Relaxed crystal structures

ZnBe2Te3 (Cmc21), relaxed in r2SCAN+rVV10:
{"group": "Cmc2_1", "cell": {"a": 12.221, "b": 7.06, "c": 6.718}, "sites": [["Be", "8b", 0.1694, 0.3365, 0], ["Zn", "4a", 0, 0.1718, 0.5014], ["Te", "8b", 0.1762, 0.3422, 0.3658], ["Te", "4a", 0, 0.1857, 0.8915]]}

ZnBe2Te3 (P61), relaxed in r2SCAN+rVV10:
{"group": "P6_1", "cell": {"a": 7.058, "c": 20.174}, "sites": [["Zn", "6a", 0.3357, 0.0011, 0], ["Be", "6a", -0.006, 0.3304, 0.0026], ["Be", "6a", 0.6656, 0.6713, -0.0003], ["Te", "6a", 0.3331, 0.981, 0.1289], ["Te", "6a", 0.9784, 0.3293, 0.1255], ["Te", "6a", 0.6813, 0.6847, 0.1218]]}
